Relaxed structures from a DFT study of these cases, among others:
- the (100) surface of CuAl2 (I4/mcm)
- the (301) surface of CuAl2 (I4/mcm)
- the (112) surface of CuAl2 (I4/mcm)
- the (111) surface of CuAl2 (I4/mcm)
- the (310) surface of CuAl2 (I4/mcm)
- the (211) surface of CuAl2 (I4/mcm)
- the (110) surface of CuAl2 (I4/mcm)
- the (001) surface of CuAl2 (I4/mcm)

They can include metastable forms and reference structures, such as a clean host or a free molecule. Learned potentials proposed many of the starting structures, and made any amorphous part.

A slab (Al32Cu18), relaxed in rev-vdW-DF2 with the first 10 atoms held:
50
Lattice="7.7623 0 0 -4.7064 7.1354 0 0 0 26" pbc="T T F"
Al 3.471 4.85 11.033
Al 1.944 0.343 11.622
Al -1.273 5.219 11.622
Al 4.961 0.713 12.211
Cu 4.981 3.285 12.425
Cu 2.627 6.853 12.425
Al -0.41 2.29 12.639
Al 2.608 2.659 13.228
Al 1.118 4.918 13.228
Al 4.136 5.288 13.817
Cu 4.057 2.893 6.144
Cu 1.906 6.155 6.144
Al -3.403 5.435 6.258
Al 2.763 0.899 6.805
Al -0.437 5.75 6.802
Al 5.727 1.216 7.197
Cu 0.404 0.28 7.55
Cu -1.936 3.828 7.551
Al 0.312 2.766 7.943
Al 3.441 3.242 8.481
Al 1.982 5.453 8.481
Al -2.783 5.844 9.014
Cu 1.915 1.274 9.229
Cu -0.428 4.826 9.23
Al 4.31 0.282 9.364
Al 7.313 0.64 9.999
Al 5.82 2.904 9.999
Al 1.106 3.29 10.642
Cu 3.466 2.262 10.826
Cu 1.09 5.864 10.826
Cu 1.086 0.741 14.024
Cu -1.245 4.274 14.024
Al -1.261 6.848 14.207
Al 5.001 2.362 14.85
Al 6.494 0.098 14.851
Al 0.242 2.72 15.486
Cu 2.638 1.728 15.62
Cu 0.274 5.312 15.62
Al 2.628 4.293 15.836
Al -2.137 4.684 16.368
Al -3.594 6.895 16.369
Al 4.242 0.238 16.905
Cu 4.148 2.722 17.299
Cu 1.783 6.309 17.299
Al -1.175 1.785 17.653
Al 1.789 2.103 18.045
Al 0.282 4.386 18.047
Al 3.249 4.702 18.591
Cu 0.496 0.108 18.705
Cu -2.06 3.982 18.705

A slab (Al32Cu14), relaxed in rev-vdW-DF2 with the first 10 atoms held:
46
Lattice="7.7623 0 0 -4.7064 7.1354 0 0 0 26" pbc="T T F"
Al 3.471 4.85 10.819
Al 1.944 0.343 11.408
Al -1.273 5.219 11.408
Al 4.961 0.713 11.997
Cu 4.981 3.285 12.211
Cu 2.627 6.853 12.211
Al -0.41 2.29 12.425
Al 2.608 2.659 13.014
Al 1.118 4.918 13.014
Al 4.136 5.288 13.603
Al -3.306 5.501 6.146
Al 2.744 0.849 6.742
Al -0.496 5.769 6.746
Cu 0.322 0.254 7.328
Al 5.717 1.214 7.309
Cu -1.994 3.768 7.328
Al 0.321 2.771 7.716
Al 3.431 3.179 8.06
Al 1.921 5.471 8.061
Al -2.777 5.85 8.859
Cu 1.864 1.282 9.065
Cu -0.441 4.778 9.063
Al 4.247 0.243 9.317
Al 7.287 0.597 9.773
Al 5.77 2.898 9.772
Al 1.102 3.288 10.44
Cu 3.449 2.306 10.595
Cu 1.124 5.831 10.594
Cu 1.103 0.696 13.827
Cu -1.279 4.307 13.828
Al -1.257 6.85 13.981
Al 6.544 0.104 14.649
Al 5.027 2.406 14.649
Al 0.305 2.759 15.105
Cu 2.687 1.72 15.357
Cu 0.286 5.36 15.359
Al 2.622 4.288 15.563
Al -2.076 4.667 16.361
Al -3.586 6.959 16.362
Al 4.231 0.231 16.706
Al -1.165 1.789 17.113
Cu 4.23 2.749 17.093
Cu 1.839 6.37 17.094
Al 1.807 2.153 17.68
Al 0.341 4.369 17.676
Al 3.151 4.636 18.276

A slab (Al34Cu16), relaxed in rev-vdW-DF2 with the first 10 atoms held:
50
Lattice="7.7623 0 0 -4.7064 7.1354 0 0 0 26" pbc="T T F"
Al 1.08 3.272 11.408
Cu 3.453 2.277 11.622
Cu 1.099 5.845 11.622
Al 3.471 4.85 11.836
Al 1.944 0.343 12.425
Al -1.273 5.219 12.425
Al 4.961 0.713 13.014
Cu 4.981 3.285 13.228
Cu 2.627 6.853 13.228
Al -0.41 2.29 13.442
Al 0.328 1.187 6.155
Al -1.131 3.405 6.156
Al 1.812 3.756 6.728
Cu 4.163 2.919 6.804
Cu 1.97 6.246 6.806
Al -3.397 5.438 7.063
Al 2.78 0.93 7.501
Al -0.402 5.757 7.5
Al 5.71 1.206 7.924
Cu 0.369 0.206 8.488
Cu -2.019 3.823 8.489
Al 0.298 2.756 8.742
Al 3.418 3.187 9.239
Al 1.922 5.455 9.239
Al -2.774 5.849 9.847
Cu 1.954 1.255 10
Cu -0.43 4.869 9.999
Al 4.361 0.316 10.162
Al 7.313 0.648 10.845
Al 5.829 2.899 10.846
Al 2.604 2.664 14.004
Al 1.119 4.915 14.005
Al 4.072 5.246 14.688
Cu 1.101 0.693 14.851
Cu -1.283 4.308 14.851
Al -1.262 6.848 15.003
Al 6.51 0.107 15.611
Al 5.015 2.376 15.611
Al 0.373 2.805 16.108
Cu 2.69 1.74 16.36
Cu 0.301 5.356 16.364
Al 2.723 4.355 16.926
Al -2.11 4.633 17.349
Al -3.634 6.941 17.351
Al 4.068 0.127 17.786
Cu 4.271 2.644 18.046
Cu 1.756 6.449 18.044
Al -1.141 1.804 18.122
Al 1.806 2.152 18.696
Al 0.344 4.369 18.693

A slab (Al34Cu18), relaxed in rev-vdW-DF2 with the first 10 atoms held:
52
Lattice="7.7623 0 0 -4.7064 7.1354 0 0 0 27" pbc="T T F"
Al 4.297 0.274 11.246
Al 7.315 0.644 11.836
Al 5.825 2.903 11.836
Al 1.08 3.272 12.425
Cu 3.453 2.277 12.639
Cu 1.099 5.845 12.639
Al 3.471 4.85 12.853
Al 1.944 0.343 13.442
Al -1.273 5.219 13.442
Al 4.961 0.713 14.031
Cu 2.783 1.724 6.339
Cu 0.328 5.448 6.338
Al -1.88 6.439 6.306
Al 5.238 0.895 6.545
Al 0.46 1.169 6.99
Al -1.103 3.534 6.989
Al 1.929 3.833 7.465
Cu 4.333 2.849 7.814
Cu 1.974 6.429 7.813
Al -3.521 5.356 8.039
Al 2.845 0.938 8.726
Al -0.369 5.812 8.726
Al 5.842 1.292 9.274
Cu 0.438 0.284 9.436
Cu -1.919 3.856 9.435
Al 0.491 2.883 9.587
Al 3.466 3.236 10.228
Al 1.985 5.48 10.227
Al -2.784 5.843 10.824
Cu 1.924 1.288 11.06
Cu -0.412 4.829 11.06
Cu 4.963 3.293 14.218
Cu 2.628 6.834 14.217
Al -0.427 2.28 14.453
Al 1.085 4.886 15.05
Al 2.566 2.642 15.05
Al 4.06 5.238 15.692
Cu 1.058 0.702 15.841
Cu -1.292 4.265 15.842
Al -1.291 6.83 16.003
Al 6.413 0.048 16.551
Al 4.92 2.309 16.552
Al 0.31 2.766 17.236
Cu 2.577 1.692 17.464
Cu 0.217 5.272 17.464
Al 2.621 4.289 17.815
Al -2.112 4.588 18.287
Al -3.673 6.954 18.287
Al 4.018 0.09 18.734
Cu 4.222 2.673 18.94
Cu 1.766 6.397 18.94
Al 6.43 1.682 18.971
